Relaxed structures from a DFT study of the step Cl* + H* → HCl(g) (at neighbouring atoms of two dimers in one row (Si-Cl and Sn-H)) on otherwise clean Si(001)-2×1

They can include metastable forms, forms that only their symmetry keeps from distorting, and reference structures, such as a clean host or a free molecule. Many lattices were held, and may come from another functional. Learned potentials proposed many of the starting structures, and made any amorphous part.

A slab (1 Cl, 33 H, 111 Si and 1 Sn atoms), relaxed in r2SCAN+rVV10 with the first 64 atoms held:
146
Lattice="15.3748 0 0 0 15.3748 0 0 0 21" pbc="T T F"
H 1.922 0.789 4.75
H 5.766 0.789 4.75
H 9.609 0.789 4.75
H 13.453 0.789 4.75
H 1.922 3.055 4.75
H 5.766 3.055 4.75
H 9.609 3.055 4.75
H 13.453 3.055 4.75
H 1.922 4.633 4.75
H 5.766 4.633 4.75
H 9.609 4.633 4.75
H 13.453 4.633 4.75
H 1.922 6.899 4.75
H 5.766 6.899 4.75
H 9.609 6.899 4.75
H 13.453 6.899 4.75
H 1.922 8.476 4.75
H 5.766 8.476 4.75
H 9.609 8.476 4.75
H 13.453 8.476 4.75
H 1.922 10.742 4.75
H 5.766 10.742 4.75
H 9.609 10.742 4.75
H 13.453 10.742 4.75
H 1.922 12.32 4.75
H 5.766 12.32 4.75
H 9.609 12.32 4.75
H 13.453 12.32 4.75
H 1.922 14.586 4.75
H 5.766 14.586 4.75
H 9.609 14.586 4.75
H 13.453 14.586 4.75
Si 1.922 1.922 5.718
Si 5.766 1.922 5.718
Si 9.609 1.922 5.718
Si 13.453 1.922 5.718
Si 1.922 5.766 5.718
Si 5.766 5.766 5.718
Si 9.609 5.766 5.718
Si 13.453 5.766 5.718
Si 1.922 9.609 5.718
Si 5.766 9.609 5.718
Si 9.609 9.609 5.718
Si 13.453 9.609 5.718
Si 1.922 13.453 5.718
Si 5.766 13.453 5.718
Si 9.609 13.453 5.718
Si 13.453 13.453 5.718
Si 0 1.922 7.077
Si 3.844 1.922 7.077
Si 7.687 1.922 7.077
Si 11.531 1.922 7.077
Si 0 5.766 7.077
Si 3.844 5.766 7.077
Si 7.687 5.766 7.077
Si 11.531 5.766 7.077
Si 0 9.609 7.077
Si 3.844 9.609 7.077
Si 7.687 9.609 7.077
Si 11.531 9.609 7.077
Si 0 13.453 7.077
Si 3.844 13.453 7.077
Si 7.687 13.453 7.077
Si 11.531 13.453 7.077
Si 3.862 0.001 8.435
Si 11.543 0.002 8.438
Si 15.313 0.002 8.428
Si 3.897 3.84 8.42
Si 7.666 3.846 8.431
Si 11.591 3.846 8.43
Si 15.36 3.842 8.428
Si 3.857 7.686 8.426
Si 7.632 7.691 8.433
Si 11.552 7.689 8.43
Si 15.316 7.687 8.425
Si 3.909 11.534 8.429
Si 11.581 11.526 8.448
Si 15.362 11.534 8.43
Si 7.633 15.373 8.439
Si 7.681 11.524 8.452
Si 1.891 -0.001 9.687
Si 1.95 3.841 9.686
Si 9.634 3.838 9.689
Si 1.892 7.688 9.686
Si 9.592 7.71 9.693
Si 1.955 11.536 9.686
Si 9.64 11.516 9.749
Si 9.584 15.353 9.713
Si 13.428 0.005 9.88
Si 5.777 3.829 9.867
Si 13.485 3.838 9.878
Si 5.733 7.689 9.873
Si 13.434 7.692 9.876
Si 5.789 11.544 9.889
Si 13.486 11.546 9.881
Si 5.738 15.37 9.89
Si 1.919 1.921 11.011
Si 9.61 1.922 11.021
Si 1.919 5.765 11.008
Si 9.62 5.782 10.989
Si 1.922 9.611 11.007
Si 1.921 13.454 11.017
Si 9.599 9.57 11.097
Si 9.587 13.447 11.065
Si 5.757 1.923 11.292
Si 13.453 1.924 11.293
Si 5.72 5.75 11.253
Si 13.476 5.763 11.268
Si 5.732 9.609 11.273
Si 13.477 9.617 11.272
Si 5.774 13.461 11.313
Si 13.448 13.469 11.29
Si 0.104 1.815 12.547
Si 3.731 2.027 12.546
Si 11.427 2.031 12.547
Si 3.724 5.654 12.548
Si 7.751 5.746 12.464
Si 11.452 5.671 12.504
Si 0.11 5.873 12.543
Si 0.113 9.509 12.538
Si 7.73 9.574 12.529
Si 3.727 9.723 12.545
Si 3.739 13.347 12.548
Si 0.099 13.566 12.545
Si 7.78 1.816 12.552
Si 11.504 9.789 12.58
Si 11.44 13.358 12.563
Si 7.793 13.572 12.563
Si 10.527 0.004 13.275
Si 0.989 3.843 13.279
Si 8.713 3.8 13.266
Si 2.851 7.69 13.275
Si 10.743 7.735 13.271
Si 0.986 11.54 13.28
Si 2.85 15.372 13.283
Si 8.393 7.647 13.649
Si 0.625 0.002 14.005
Si 8.305 0.021 13.985
Si 3.213 3.84 14.008
Si 10.931 3.867 13.992
Si 0.626 7.692 13.997
Si 3.21 11.535 14.007
Sn 8.471 11.547 14.021
Si 11.142 11.568 14.095
H 7.718 11.507 15.564
Cl 7.894 7.586 15.659

A slab (1 Cl, 33 H, 111 Si and 1 Sn atoms), relaxed in rev-vdW-DF2 with the first 64 atoms held:
146
Lattice="15.3748 0 0 0 15.3748 0 0 0 21" pbc="T T F"
H 1.922 0.789 4.75
H 5.766 0.789 4.75
H 9.609 0.789 4.75
H 13.453 0.789 4.75
H 1.922 3.055 4.75
H 5.766 3.055 4.75
H 9.609 3.055 4.75
H 13.453 3.055 4.75
H 1.922 4.633 4.75
H 5.766 4.633 4.75
H 9.609 4.633 4.75
H 13.453 4.633 4.75
H 1.922 6.899 4.75
H 5.766 6.899 4.75
H 9.609 6.899 4.75
H 13.453 6.899 4.75
H 1.922 8.476 4.75
H 5.766 8.476 4.75
H 9.609 8.476 4.75
H 13.453 8.476 4.75
H 1.922 10.742 4.75
H 5.766 10.742 4.75
H 9.609 10.742 4.75
H 13.453 10.742 4.75
H 1.922 12.32 4.75
H 5.766 12.32 4.75
H 9.609 12.32 4.75
H 13.453 12.32 4.75
H 1.922 14.586 4.75
H 5.766 14.586 4.75
H 9.609 14.586 4.75
H 13.453 14.586 4.75
Si 1.922 1.922 5.718
Si 5.766 1.922 5.718
Si 9.609 1.922 5.718
Si 13.453 1.922 5.718
Si 1.922 5.766 5.718
Si 5.766 5.766 5.718
Si 9.609 5.766 5.718
Si 13.453 5.766 5.718
Si 1.922 9.609 5.718
Si 5.766 9.609 5.718
Si 9.609 9.609 5.718
Si 13.453 9.609 5.718
Si 1.922 13.453 5.718
Si 5.766 13.453 5.718
Si 9.609 13.453 5.718
Si 13.453 13.453 5.718
Si 0 1.922 7.077
Si 3.844 1.922 7.077
Si 7.687 1.922 7.077
Si 11.531 1.922 7.077
Si 0 5.766 7.077
Si 3.844 5.766 7.077
Si 7.687 5.766 7.077
Si 11.531 5.766 7.077
Si 0 9.609 7.077
Si 3.844 9.609 7.077
Si 7.687 9.609 7.077
Si 11.531 9.609 7.077
Si 0 13.453 7.077
Si 3.844 13.453 7.077
Si 7.687 13.453 7.077
Si 11.531 13.453 7.077
Si 3.862 0.001 8.446
Si 11.543 0.002 8.449
Si 15.313 0.002 8.44
Si 3.896 3.84 8.432
Si 7.667 3.845 8.442
Si 11.592 3.845 8.442
Si 15.36 3.842 8.439
Si 3.856 7.686 8.437
Si 7.633 7.691 8.445
Si 11.552 7.689 8.441
Si 15.316 7.687 8.437
Si 3.908 11.534 8.441
Si 15.362 11.533 8.441
Si 7.68 11.524 8.462
Si 11.582 11.527 8.458
Si 7.634 15.373 8.452
Si 1.948 3.841 9.711
Si 9.634 3.836 9.713
Si 1.893 7.688 9.711
Si 9.594 7.712 9.718
Si 1.953 11.536 9.711
Si 1.892 15.373 9.712
Si 9.587 15.351 9.738
Si 9.639 11.518 9.768
Si 13.426 0.005 9.899
Si 5.778 3.826 9.884
Si 13.486 3.837 9.896
Si 5.732 7.689 9.89
Si 13.432 7.691 9.894
Si 5.788 11.545 9.907
Si 13.486 11.546 9.899
Si 5.738 15.368 9.909
Si 1.92 1.921 11.047
Si 1.919 5.765 11.044
Si 9.62 5.781 11.025
Si 1.921 9.611 11.044
Si 9.612 1.92 11.057
Si 9.598 9.575 11.127
Si 9.587 13.445 11.101
Si 1.921 13.454 11.054
Si 5.757 1.922 11.317
Si 13.453 1.923 11.32
Si 5.716 5.748 11.275
Si 13.477 5.762 11.294
Si 5.729 9.61 11.296
Si 13.473 9.616 11.297
Si 5.774 13.46 11.34
Si 13.446 13.469 11.315
Si 7.742 5.739 12.502
Si 11.457 5.656 12.547
Si 0.099 1.805 12.589
Si 7.775 1.803 12.593
Si 3.738 2.036 12.589
Si 11.433 2.038 12.593
Si 3.73 5.644 12.593
Si 0.104 5.881 12.587
Si 0.104 9.5 12.58
Si 7.724 9.584 12.566
Si 3.731 9.732 12.59
Si 11.502 9.803 12.618
Si 3.744 13.337 12.592
Si 11.443 13.347 12.607
Si 0.092 13.574 12.587
Si 7.789 13.578 12.605
Si 10.524 0.003 13.32
Si 0.991 3.842 13.324
Si 8.717 3.792 13.315
Si 2.85 7.691 13.32
Si 10.75 7.732 13.318
Si 0.985 11.539 13.324
Si 2.849 15.372 13.327
Si 8.387 7.647 13.685
Si 0.607 0.001 14.09
Si 8.286 0.019 14.069
Si 3.23 3.839 14.095
Si 10.952 3.865 14.082
Si 0.608 7.692 14.083
Si 3.225 11.535 14.095
Sn 8.474 11.552 14.079
Si 11.17 11.569 14.186
H 7.687 11.509 15.624
Cl 7.877 7.577 15.714

A slab (1 Cl, 33 H, 111 Si and 1 Sn atoms), relaxed in PBEsol with the first 64 atoms held:
146
Lattice="15.3748 0 0 0 15.3748 0 0 0 21" pbc="T T F"
H 1.922 0.789 4.75
H 5.766 0.789 4.75
H 9.609 0.789 4.75
H 13.453 0.789 4.75
H 1.922 3.055 4.75
H 5.766 3.055 4.75
H 9.609 3.055 4.75
H 13.453 3.055 4.75
H 1.922 4.633 4.75
H 5.766 4.633 4.75
H 9.609 4.633 4.75
H 13.453 4.633 4.75
H 1.922 6.899 4.75
H 5.766 6.899 4.75
H 9.609 6.899 4.75
H 13.453 6.899 4.75
H 1.922 8.476 4.75
H 5.766 8.476 4.75
H 9.609 8.476 4.75
H 13.453 8.476 4.75
H 1.922 10.742 4.75
H 5.766 10.742 4.75
H 9.609 10.742 4.75
H 13.453 10.742 4.75
H 1.922 12.32 4.75
H 5.766 12.32 4.75
H 9.609 12.32 4.75
H 13.453 12.32 4.75
H 1.922 14.586 4.75
H 5.766 14.586 4.75
H 9.609 14.586 4.75
H 13.453 14.586 4.75
Si 1.922 1.922 5.718
Si 5.766 1.922 5.718
Si 9.609 1.922 5.718
Si 13.453 1.922 5.718
Si 1.922 5.766 5.718
Si 5.766 5.766 5.718
Si 9.609 5.766 5.718
Si 13.453 5.766 5.718
Si 1.922 9.609 5.718
Si 5.766 9.609 5.718
Si 9.609 9.609 5.718
Si 13.453 9.609 5.718
Si 1.922 13.453 5.718
Si 5.766 13.453 5.718
Si 9.609 13.453 5.718
Si 13.453 13.453 5.718
Si 0 1.922 7.077
Si 3.844 1.922 7.077
Si 7.687 1.922 7.077
Si 11.531 1.922 7.077
Si 0 5.766 7.077
Si 3.844 5.766 7.077
Si 7.687 5.766 7.077
Si 11.531 5.766 7.077
Si 0 9.609 7.077
Si 3.844 9.609 7.077
Si 7.687 9.609 7.077
Si 11.531 9.609 7.077
Si 0 13.453 7.077
Si 3.844 13.453 7.077
Si 7.687 13.453 7.077
Si 11.531 13.453 7.077
Si 3.862 0.001 8.434
Si 11.543 0.002 8.436
Si 15.308 0.002 8.427
Si 3.901 3.84 8.419
Si 7.667 3.846 8.43
Si 11.595 3.846 8.431
Si 15.36 3.842 8.427
Si 3.857 7.686 8.426
Si 7.628 7.69 8.432
Si 11.552 7.689 8.428
Si 15.31 7.687 8.424
Si 3.914 11.534 8.428
Si 11.585 11.526 8.447
Si 15.361 11.534 8.429
Si 7.628 15.373 8.439
Si 7.682 11.524 8.451
Si 1.951 3.841 9.684
Si 9.635 3.839 9.69
Si 1.89 7.688 9.684
Si 9.59 7.712 9.689
Si 1.957 11.536 9.684
Si 9.642 11.512 9.747
Si 9.583 15.35 9.711
Si 1.889 15.373 9.685
Si 13.424 0.006 9.879
Si 5.78 3.828 9.864
Si 13.488 3.837 9.877
Si 5.731 7.691 9.874
Si 13.429 7.692 9.875
Si 5.793 11.545 9.888
Si 13.489 11.547 9.881
Si 5.736 15.368 9.89
Si 1.919 1.921 11.013
Si 9.61 1.92 11.021
Si 1.918 5.764 11.009
Si 9.618 5.786 10.994
Si 1.92 9.612 11.008
Si 1.921 13.454 11.019
Si 9.599 9.566 11.1
Si 9.59 13.446 11.067
Si 5.712 5.749 11.244
Si 5.756 1.923 11.285
Si 13.453 1.923 11.289
Si 13.477 5.762 11.262
Si 5.729 9.613 11.27
Si 13.476 9.618 11.267
Si 5.777 13.459 11.31
Si 13.447 13.47 11.285
Si 0.101 1.798 12.543
Si 7.776 1.794 12.546
Si 3.735 2.044 12.543
Si 11.431 2.047 12.546
Si 3.725 5.636 12.547
Si 7.74 5.744 12.459
Si 11.455 5.65 12.5
Si 0.106 5.888 12.541
Si 0.108 9.494 12.536
Si 7.726 9.583 12.53
Si 3.727 9.741 12.544
Si 3.742 13.331 12.544
Si 0.095 13.583 12.542
Si 11.503 9.81 12.575
Si 11.444 13.347 12.564
Si 7.795 13.583 12.562
Si 10.508 0.005 13.223
Si 1.004 3.842 13.23
Si 8.733 3.788 13.214
Si 2.835 7.691 13.225
Si 10.733 7.736 13.214
Si 0.999 11.542 13.231
Si 2.835 15.372 13.232
Si 8.396 7.648 13.638
Si 0.626 0.002 14.028
Si 8.304 0.018 14.008
Si 3.212 3.839 14.033
Si 10.934 3.867 14.017
Si 0.626 7.692 14.02
Si 3.208 11.537 14.031
Sn 8.486 11.555 14.01
Si 11.145 11.571 14.118
H 7.733 11.514 15.561
Cl 7.947 7.584 15.666
